Relaxed point defects in SiC (F-43m)

Each is one defect in a periodic cell, named by the atoms that it adds and removes. Nearby atoms may have rearranged, and its site needn't be the most stable one. Unless it was free, the lattice is the bulk crystal's, which may come from another functional.

One interstitial H atom (C72HSi72, charge +1), relaxed in r2SCAN+rVV10:
145
Lattice="-8.705 -6.5287 6.5287 -8.705 -6.5287 -6.5287 8.705 -6.5287 6.5287" pbc="T T T"
C -9.783 -7.606 -5.435
Si -6.485 -6.622 -4.316
C -7.623 -7.633 -3.257
C -5.446 -5.451 -3.272
Si -10.881 -8.708 -2.178
Si -6.526 -8.72 -2.166
Si -8.707 -6.534 -2.168
Si -4.347 -6.534 -2.173
C -11.969 -9.796 -1.09
C -7.62 -9.798 -1.086
C -3.267 -9.794 -1.092
C -9.795 -7.62 -1.089
C -5.442 -7.618 -1.09
C -3.265 -5.44 -1.092
Si -10.877 -10.883 -0.003
Si -6.53 -10.885 0.001
Si -2.191 -10.881 -0.004
Si -8.706 -8.708 0.002
Si -4.356 -8.706 -0.001
Si -6.53 -6.531 0
Si -2.177 -6.527 -0.003
Si -4.352 -4.352 -0.002
Si -2.177 -2.177 -0.004
C -11.967 -11.973 1.086
C -7.618 -11.97 1.088
C -3.267 -11.97 1.087
C 1.127 -11.944 1.115
C -9.795 -9.795 1.089
C -5.442 -9.794 1.086
C -1.106 -9.784 1.078
C -7.618 -7.618 1.087
C -3.269 -7.614 1.083
C 1.088 -7.619 1.084
C -5.442 -5.44 1.084
C -1.087 -5.442 1.084
C -3.261 -3.263 1.086
C 1.089 -3.266 1.087
H 1.706 -11.267 1.779
Si -10.876 -13.061 2.176
Si -6.53 -13.057 2.173
Si -2.19 -13.062 2.177
Si -13.047 -10.887 2.171
Si -8.704 -10.881 2.176
Si -4.359 -10.882 2.175
Si -0.106 -10.838 2.22
Si -10.88 -8.707 2.176
Si -6.53 -8.706 2.174
Si -2.192 -8.693 2.178
Si 2.174 -8.696 2.171
Si -8.704 -6.53 2.174
Si -4.355 -6.527 2.172
Si 0 -6.529 2.173
Si -2.174 -4.355 2.171
Si 2.176 -4.358 2.177
Si -0.001 -2.188 2.177
C -11.969 -14.148 3.262
C -7.619 -14.144 3.26
C -3.266 -14.15 3.264
C -9.794 -11.968 3.263
C -5.441 -11.971 3.264
C -1.106 -11.979 3.274
C -11.972 -9.795 3.262
C -7.616 -9.79 3.267
C -3.267 -9.794 3.263
C 1.078 -9.801 3.255
C -9.792 -7.616 3.266
C -5.442 -7.618 3.261
C -1.088 -7.619 3.26
C 3.263 -7.621 3.262
C -3.261 -5.444 3.257
C 1.087 -5.444 3.262
C -1.089 -3.268 3.262
C 3.265 -3.268 3.264
Si -6.526 -15.224 4.338
Si -8.705 -13.056 4.349
Si -6.527 -6.531 4.341
Si -2.174 -6.53 4.349
Si -4.34 -4.351 4.336
Si -10.881 -15.235 4.35
Si -4.355 -13.059 4.351
Si -10.88 -10.881 4.351
Si -6.53 -10.883 4.35
Si -2.192 -10.879 4.364
Si 2.173 -10.887 4.361
Si -8.707 -8.705 4.352
Si -4.356 -8.706 4.351
Si -0.005 -8.701 4.356
Si 4.352 -8.707 4.351
Si 2.175 -6.53 4.352
Si 0 -4.357 4.351
Si 4.351 -4.357 4.352
C -7.623 -16.314 5.425
C -9.794 -14.146 5.437
C -5.441 -14.148 5.438
C -7.617 -11.97 5.439
C -3.269 -11.974 5.443
C 1.085 -11.972 5.438
C -9.792 -9.791 5.441
C -5.441 -9.795 5.439
C -1.089 -9.796 5.438
C 3.263 -9.796 5.436
C -3.262 -7.62 5.437
C 1.088 -7.62 5.437
C 5.441 -7.617 5.441
C -5.427 -5.45 5.423
C -1.088 -5.444 5.438
C 3.263 -5.443 5.44
C -9.784 -18.492 5.451
C -7.613 -7.602 5.454
Si -6.484 -17.373 6.433
Si -8.706 -15.225 6.524
Si -4.347 -15.231 6.523
Si -6.528 -13.056 6.525
Si -2.177 -13.06 6.53
Si -8.704 -10.883 6.526
Si -4.355 -10.884 6.53
Si -0.002 -10.883 6.53
Si -6.527 -8.716 6.526
Si -2.174 -8.708 6.528
Si 2.176 -8.706 6.527
Si -4.34 -6.533 6.525
Si 0.001 -6.53 6.528
Si 4.348 -6.531 6.527
Si 8.686 -6.54 6.516
C -5.445 -16.33 7.606
C -3.265 -14.149 7.618
C -5.441 -11.972 7.617
C -1.088 -11.973 7.616
C -3.26 -9.799 7.614
C 1.088 -9.795 7.613
C -5.427 -7.635 7.608
C -1.088 -7.619 7.614
C 3.263 -7.618 7.615
Si -4.352 -13.059 8.705
Si -2.174 -10.886 8.703
Si 2.176 -10.881 8.7
Si -4.34 -8.721 8.708
Si 0.001 -8.706 8.701
Si 4.351 -8.706 8.7
C -3.261 -11.971 9.795
C 1.089 -11.97 9.791
C -1.089 -9.794 9.79
C 3.265 -9.794 9.789
Si -2.177 -13.062 10.88
Si -0.002 -10.88 10.869

One interstitial H atom (C72HSi72, charge -1), relaxed in r2SCAN+rVV10:
145
Lattice="-8.705 -6.5287 6.5287 -8.705 -6.5287 -6.5287 8.705 -6.5287 6.5287" pbc="T T T"
C -9.794 -7.616 -5.44
Si -6.527 -6.527 -4.352
C -7.615 -7.617 -3.265
C -5.44 -5.437 -3.264
Si -10.878 -8.705 -2.176
Si -6.529 -8.704 -2.175
Si -8.703 -6.531 -2.177
Si -4.354 -6.527 -2.176
C -14.146 -11.964 -1.082
C -11.97 -9.792 -1.088
C -7.622 -9.793 -1.093
C -3.258 -9.793 -1.093
C -9.791 -7.617 -1.086
C -5.441 -7.611 -1.093
C -3.264 -5.441 -1.087
Si -8.704 -13.055 0.003
Si -4.349 -13.05 0.009
Si -10.882 -10.88 -0.002
Si -6.527 -10.88 -0.01
Si -2.184 -10.885 0.008
Si -8.696 -8.701 0.009
Si -4.353 -8.706 -0.01
Si -6.531 -6.537 0.009
Si -2.176 -6.531 0.003
Si -4.354 -4.353 -0.001
Si -2.176 -2.177 0.002
C -5.44 -9.793 1.033
C -14.145 -14.14 1.093
C -11.969 -11.97 1.087
C -7.616 -11.968 1.09
C -3.275 -11.958 1.101
C 1.088 -11.97 1.088
C -9.798 -9.793 1.082
C -1.084 -9.793 1.082
C -7.605 -7.628 1.101
C -3.265 -7.618 1.09
C 1.089 -7.616 1.087
C -5.44 -5.436 1.083
C -1.085 -5.44 1.087
C -3.265 -3.266 1.088
C 1.083 -3.264 1.094
Si -10.882 -13.059 2.177
Si -6.528 -13.068 2.178
Si -2.184 -13.05 2.174
Si -13.056 -10.882 2.176
Si -8.717 -10.88 2.177
Si -0.002 -10.883 2.175
Si -4.394 -10.839 2.219
Si -10.879 -8.703 2.175
Si -6.486 -8.747 2.219
Si -2.164 -8.706 2.177
Si 2.176 -8.704 2.176
Si -8.697 -6.536 2.174
Si -4.352 -6.518 2.178
Si 0.002 -6.527 2.178
Si -2.173 -4.352 2.176
Si 2.176 -4.353 2.176
Si -0.002 -2.176 2.177
C -7.623 -14.151 3.264
C -3.257 -14.152 3.265
C -11.97 -14.145 3.266
C -9.798 -11.975 3.265
C -5.44 -12.025 3.265
C -1.083 -11.975 3.265
C -11.967 -9.793 3.265
C -7.672 -9.793 3.264
H -5.44 -9.794 3.266
C -3.208 -9.793 3.265
C 1.087 -9.793 3.265
C -9.797 -7.611 3.265
C -5.441 -7.561 3.265
C -1.083 -7.611 3.265
C 3.265 -7.62 3.265
C -3.257 -5.435 3.264
C 1.09 -5.441 3.266
C -1.087 -3.265 3.265
C 3.265 -3.264 3.265
Si -6.485 -10.839 4.31
Si -4.395 -8.747 4.311
Si -10.878 -15.233 4.353
Si -6.529 -15.233 4.353
Si -4.352 -13.069 4.352
Si -8.697 -13.05 4.356
Si -10.879 -10.883 4.354
Si -2.164 -10.88 4.353
Si 2.176 -10.882 4.354
Si -8.716 -8.706 4.352
Si -0.002 -8.703 4.355
Si 4.354 -8.704 4.354
Si -6.529 -6.517 4.352
Si -2.184 -6.536 4.356
Si 2.179 -6.53 4.353
Si -4.352 -4.353 4.353
Si -0.002 -4.353 4.353
Si 4.353 -4.353 4.353
C -9.795 -18.497 5.442
C -7.616 -16.323 5.441
C -5.44 -14.15 5.446
C -9.791 -14.144 5.441
C -7.605 -11.958 5.429
C -3.265 -11.968 5.44
C 1.089 -11.971 5.442
C -9.797 -9.793 5.447
C -1.083 -9.793 5.448
C 3.265 -9.793 5.439
C -7.616 -7.618 5.44
C -3.276 -7.628 5.429
C 1.089 -7.616 5.442
C 5.441 -7.616 5.442
C -1.089 -5.442 5.441
C 3.265 -5.446 5.437
C -5.44 -9.793 5.497
Si -6.527 -17.41 6.531
Si -8.704 -15.234 6.528
Si -4.354 -15.234 6.531
Si -2.176 -13.055 6.526
Si -6.531 -13.049 6.521
Si -8.696 -10.885 6.521
Si -4.353 -10.88 6.54
Si 0.001 -10.88 6.531
Si -6.527 -8.706 6.54
Si -2.184 -8.701 6.521
Si 2.179 -8.705 6.528
Si -8.705 -6.531 6.526
Si -4.349 -6.536 6.521
C -5.44 -16.322 7.62
C -3.264 -14.145 7.616
C -5.44 -11.975 7.622
C -1.086 -11.97 7.617
C -3.258 -9.793 7.623
C 1.09 -9.792 7.617
C -1.09 -7.617 7.616
C 3.264 -7.622 7.612
Si -4.354 -13.059 8.706
Si -2.173 -10.881 8.706
Si 2.176 -10.882 8.705
Si -4.352 -8.704 8.705
Si -0.002 -8.705 8.705
Si 4.354 -8.704 8.705
C -3.265 -11.969 9.792
C 1.082 -11.963 9.794
C -1.088 -9.793 9.793
C 3.265 -9.793 9.793
Si -2.177 -13.056 10.881
Si -0.003 -10.88 10.882
